Relaxed crystal structures

Rb2CuCoF6 (Cmmm), relaxed in r2SCAN+U:
{"group": "Cmmm", "cell": {"a": 8.047, "b": 8.577, "c": 4.057}, "sites": [["Rb", "4e", 0.25, 0.25, 0], ["Cu", "2c", 0.5, 0, 0.5], ["Co", "2d", 0, 0, 0.5], ["F", "2a", 0, 0, 0], ["F", "2b", 0.5, 0, 0], ["F", "4h", 0.2646, 0, 0.5], ["F", "4j", 0, 0.2334, 0.5]]}

BeCoF4 (Cmcm), relaxed in r2SCAN+U:
{"group": "Cmcm", "cell": {"a": 5.286, "b": 7.753, "c": 6.449}, "sites": [["Co", "4a", 0, 0, 0], ["Be", "4c", 0, 0.3566, 0.25], ["F", "8f", 0, 0.2502, 0.0515], ["F", "8g", 0.2473, 0.4721, 0.25]]}

Co(BF4)F (C2/c), relaxed in r2SCAN+U:
{"group": "C2/c", "cell": {"a": 6.779, "b": 8.265, "c": 7.15, "beta": 116.94}, "sites": [["Co", "4b", 0, 0.5, 0], ["B", "4e", 0, 0.1727, 0.25], ["F", "4e", 0, 0.5839, 0.25], ["F", "8f", 0.1658, 0.0749, 0.3985], ["F", "8f", 0.0907, 0.2703, 0.1481]]}

CoSiF6 (C2/m), relaxed in r2SCAN+U:
{"group": "I2/m", "cell": {"a": 5.005, "b": 5.293, "c": 7.123, "beta": 88.36}, "sites": [["Co", "2a", 0, 0, 0], ["Si", "2c", 0.5, 0.5, 0], ["F", "4i", 0.1153, 0, 0.2744], ["F", "8j", 0.2754, 0.2747, -0.0534]]}
